Relaxed structures: Pnma Sr2Si(100) on P42/mnm MgSb2O6(101)

2 cells of Sr2Si(100) on 2 of MgSb2O6(101), with [001] along [010]; the film is strained by +1.1% and −2.7% in the plane and +0.8% along its normal. The learned potential PET-MAD placed the film on the substrate, for up to three pairs of terminations. DFT then relaxed up to 6 Å on each side of the interface, with the rest of the substrate held and the rest of the film rigid, and the same atoms of each slab alone.

The interface (20 Mg, 120 O, 40 Sb, 24 Si and 48 Sr atoms), relaxed in r2SCAN+rVV10:
252
Lattice="9.3006 0 0 0 10.3565 0 0 0 60.48" pbc="T T F"
O 4.095 0.192 7.592
O 8.745 0.192 7.592
O 1.18 3.692 7.765
O 5.83 3.692 7.765
Mg 0.129 2.051 8.01
Mg 4.78 2.051 8.01
O 3.796 7.852 8.966
O 8.446 7.852 8.966
O 3.298 2.669 9.176
O 7.949 2.669 9.176
Sb 2.152 4.391 9.22
Sb 6.802 4.391 9.22
O 1.409 6.168 9.244
O 6.059 6.168 9.244
Sb 4.558 9.648 9.168
Sb 9.208 9.648 9.168
O 1.102 0.926 9.337
O 5.753 0.926 9.337
O 3.735 5.082 10.23
O 8.385 5.082 10.23
Sb 0.005 6.855 10.449
Sb 4.656 6.855 10.449
O 3.324 10.294 10.518
O 7.974 10.294 10.518
Sb 2.369 1.656 10.622
Sb 7.019 1.656 10.622
O 0.951 8.641 10.553
O 5.601 8.641 10.553
O 1.41 3.399 10.734
O 6.06 3.399 10.734
O 3.261 7.42 11.802
O 7.911 7.42 11.802
O 3.73 2.294 11.878
O 8.38 2.294 11.878
Mg 4.631 4.126 11.947
Mg 9.282 4.126 11.947
Mg 2.32 9.244 11.944
Mg 6.97 9.244 11.944
O 0.916 5.941 12.001
O 5.566 5.941 12.001
O 1.411 0.73 12.082
O 6.062 0.73 12.082
O 3.204 4.743 13.218
O 7.854 4.743 13.218
O 3.759 9.914 13.237
O 8.409 9.914 13.237
Sb 0 1.343 13.327
Sb 4.65 1.343 13.327
Sb 2.325 6.522 13.327
Sb 6.975 6.522 13.327
O 0.921 3.089 13.48
O 5.571 3.089 13.48
O 1.404 8.267 13.48
O 6.055 8.267 13.48
O 3.246 2.005 14.566
O 7.896 2.005 14.566
O 3.729 7.184 14.566
O 8.38 7.184 14.566
Sb 2.325 3.751 14.719
Sb 6.975 3.751 14.719
Sb 0 8.929 14.719
Sb 4.65 8.929 14.719
O 0.888 0.357 14.816
O 5.539 0.357 14.816
O 1.437 5.535 14.816
O 6.087 5.535 14.816
O 3.729 4.35 15.989
O 8.38 4.35 15.989
O 3.246 9.528 15.989
O 7.896 9.528 15.989
Mg 2.325 1.002 16.1
Mg 6.975 1.002 16.1
Mg 0 6.18 16.1
Mg 4.65 6.18 16.1
O 1.404 2.832 16.211
O 6.055 2.832 16.211
O 0.921 8.011 16.211
O 5.571 8.011 16.211
O 3.762 1.647 17.384
O 8.412 1.647 17.384
O 3.213 6.825 17.384
O 7.864 6.825 17.384
Sb 0 3.431 17.482
Sb 4.65 3.431 17.482
Sb 2.325 8.61 17.482
Sb 6.975 8.61 17.482
O 1.404 -0.001 17.635
O 6.055 -0.001 17.635
O 0.921 5.177 17.635
O 5.571 5.177 17.635
O 3.246 4.093 18.721
O 7.896 4.093 18.721
O 3.729 9.271 18.721
O 8.38 9.271 18.721
Sb 0 0.661 18.874
Sb 4.65 0.661 18.874
Sb 2.325 5.839 18.874
Sb 6.975 5.839 18.874
O 0.888 2.445 18.971
O 5.539 2.445 18.971
O 1.437 7.623 18.971
O 6.087 7.623 18.971
O 3.246 1.26 20.145
O 7.896 1.26 20.145
O 3.729 6.438 20.145
O 8.38 6.438 20.145
Mg 2.325 3.09 20.255
Mg 6.975 3.09 20.255
Mg 0 8.268 20.255
Mg 4.65 8.268 20.255
O 1.404 4.92 20.366
O 6.055 4.92 20.366
O 0.921 10.098 20.366
O 5.571 10.098 20.366
O 3.762 3.735 21.539
O 8.412 3.735 21.539
O 3.213 8.914 21.539
O 7.864 8.914 21.539
Sb 2.325 0.341 21.637
Sb 6.975 0.341 21.637
Sb 0 5.519 21.637
Sb 4.65 5.519 21.637
O 1.404 2.087 21.79
O 6.055 2.087 21.79
O 0.921 7.265 21.79
O 5.571 7.265 21.79
O 3.732 1.005 22.885
O 8.349 1.034 22.888
O 3.289 6.197 22.919
O 7.91 6.192 22.898
Sb 4.676 2.747 23.031
Sb 0.007 2.764 23.046
Sb 2.331 7.928 23.018
Sb 6.959 7.918 23.025
O 0.904 4.538 23.107
O 5.569 4.53 23.106
O 1.429 9.702 23.122
O 6.078 9.701 23.123
O 3.342 3.37 24.341
O 8.313 8.555 24.32
Mg 4.68 0.013 24.416
Mg 9.244 0.037 24.363
O 7.97 3.363 24.421
Mg 2.355 5.142 24.385
Mg 6.995 5.167 24.437
O 3.676 8.53 24.375
O 0.979 1.825 24.478
O 5.644 1.832 24.505
O 1.422 6.972 24.503
O 5.97 6.965 24.511
O 3.299 0.751 25.724
Sb 9.298 7.541 25.72
O 7.963 0.759 25.846
Sb 2.29 2.545 25.8
O 8.239 5.971 25.795
Sb 4.641 7.553 25.827
O 0.846 9.36 25.81
Sb 6.916 2.525 25.881
O 1.403 4.232 25.906
O 5.647 9.3 25.925
O 5.955 4.232 25.97
O 3.658 5.82 26.085
Sb 2.229 10.003 26.916
O 7.97 8.322 27.136
O 3.43 8.489 27.076
Sb 6.971 10.035 27.136
O 1.354 1.436 27.175
O 5.894 1.361 27.216
Mg 1.953 5.479 27.324
O 0.954 7.104 27.341
O 3.422 3.183 27.352
Mg 7.347 6.315 27.465
O 5.501 6.891 27.506
O 7.812 3.143 27.594
Sb 4.685 4.753 27.69
Sb 9.207 3.99 28.779
O 1.975 9.754 28.805
O 3.181 5.576 28.919
O 7.439 10.157 29.012
O 8.157 5.742 29.14
Sr 0.076 8.277 29.23
Sr 2.409 1.826 29.301
Sr 6.35 2.282 29.388
Sr 3.849 8.02 29.396
Si 9.155 2.742 31.02
Si 4.393 0.536 31.235
Sr 2.646 4.971 31.436
Sr 8.021 5.639 31.506
Sr 7.332 10.231 31.505
Si 1.292 7.676 32.348
Sr 1.59 0.476 32.715
Si 5.378 5.567 32.881
Sr 4.478 8.427 33.166
Sr 4.899 2.586 33.386
Sr 8.447 2.953 34.091
Sr 8.308 7.974 34.355
Si 6.65 0.247 34.921
Si 6.65 5.425 34.921
Si 1.998 2.834 35.021
Si 1.998 8.012 35.021
Sr 3.645 0.235 35.768
Sr 3.645 5.413 35.768
Sr 9.207 0.236 36.855
Sr 9.207 5.415 36.855
Sr 5.913 2.818 37.164
Sr 5.913 7.996 37.164
Sr 2.173 2.821 38.249
Sr 2.173 7.999 38.249
Si 3.814 0.217 38.996
Si 3.814 5.395 38.996
Si 8.466 2.811 39.099
Si 8.466 7.989 39.099
Sr 6.823 0.234 39.843
Sr 6.823 5.413 39.843
Sr 1.26 0.23 40.928
Sr 1.26 5.408 40.928
Sr 4.557 2.825 41.238
Sr 4.557 8.003 41.238
Sr 8.294 2.824 42.325
Sr 8.294 8.002 42.325
Si 6.65 0.247 43.073
Si 6.65 5.425 43.073
Si 1.998 2.834 43.173
Si 1.998 8.012 43.173
Sr 3.645 0.235 43.92
Sr 3.645 5.413 43.92
Sr 9.207 0.236 45.007
Sr 9.207 5.415 45.007
Sr 5.913 2.818 45.316
Sr 5.913 7.996 45.316
Sr 2.173 2.821 46.401
Sr 2.173 7.999 46.401
Si 3.814 0.217 47.148
Si 3.814 5.395 47.148
Si 8.466 2.811 47.251
Si 8.466 7.989 47.251
Sr 6.82 0.222 47.935
Sr 6.82 5.4 47.935
Sr 1.268 0.226 49.116
Sr 1.268 5.404 49.116
Sr 4.535 2.81 49.482
Sr 4.535 7.989 49.482
Sr 8.168 2.815 50.459
Sr 8.168 7.993 50.459
Si 6.672 0.226 51.076
Si 6.672 5.404 51.076
Si 1.917 2.814 51.584
Si 1.917 7.992 51.584
Sr 3.946 0.225 52.342
Sr 3.946 5.403 52.342
Sr 0.074 0.221 52.828
Sr 0.074 5.4 52.828

The strained slab of Pnma Sr2Si(100) alone (24 Si and 48 Sr atoms), relaxed in r2SCAN+rVV10:
72
Lattice="9.3006 0 0 0 10.3565 0 0 0 38.4" pbc="T T F"
Sr 5.991 2.766 7.465
Sr 5.989 7.945 7.464
Sr 2.12 2.768 7.89
Sr 2.119 7.944 7.897
Si 4.154 0.178 8.679
Si 4.154 5.355 8.683
Si 8.691 2.766 9.216
Si 8.687 7.946 9.214
Sr 7.19 0.177 9.819
Sr 7.193 5.355 9.817
Sr 1.535 0.182 10.747
Sr 1.534 5.352 10.75
Sr 4.796 2.765 11.189
Sr 4.797 7.939 11.19
Sr 8.559 2.767 12.333
Sr 8.561 7.947 12.33
Si 6.893 0.182 13.034
Si 6.893 5.36 13.034
Si 2.241 2.769 13.134
Si 2.241 7.948 13.134
Sr 3.888 0.17 13.881
Sr 3.888 5.348 13.881
Sr 0.15 0.171 14.968
Sr 0.15 5.35 14.968
Sr 6.156 2.753 15.277
Sr 6.156 7.931 15.277
Sr 2.416 2.756 16.362
Sr 2.416 7.934 16.362
Si 4.057 0.152 17.109
Si 4.057 5.33 17.109
Si 8.709 2.746 17.212
Si 8.709 7.924 17.212
Sr 7.066 0.17 17.956
Sr 7.066 5.348 17.956
Sr 1.503 0.165 19.041
Sr 1.503 5.343 19.041
Sr 4.8 2.76 19.351
Sr 4.8 7.938 19.351
Sr 8.537 2.759 20.438
Sr 8.537 7.937 20.438
Si 6.893 0.182 21.186
Si 6.893 5.36 21.186
Si 2.241 2.769 21.286
Si 2.241 7.948 21.286
Sr 3.888 0.17 22.033
Sr 3.888 5.348 22.033
Sr 0.15 0.171 23.12
Sr 0.15 5.35 23.12
Sr 6.156 2.753 23.43
Sr 6.156 7.931 23.43
Sr 2.416 2.756 24.514
Sr 2.416 7.934 24.514
Si 4.057 0.152 25.261
Si 4.057 5.33 25.261
Si 8.709 2.746 25.364
Si 8.709 7.924 25.364
Sr 7.063 0.157 26.048
Sr 7.063 5.335 26.048
Sr 1.511 0.161 27.229
Sr 1.511 5.339 27.229
Sr 4.778 2.745 27.595
Sr 4.778 7.924 27.595
Sr 8.411 2.75 28.572
Sr 8.411 7.928 28.572
Si 6.915 0.161 29.189
Si 6.915 5.34 29.189
Si 2.16 2.749 29.697
Si 2.16 7.927 29.697
Sr 4.189 0.16 30.455
Sr 4.189 5.338 30.455
Sr 0.317 0.157 30.941
Sr 0.317 5.335 30.941
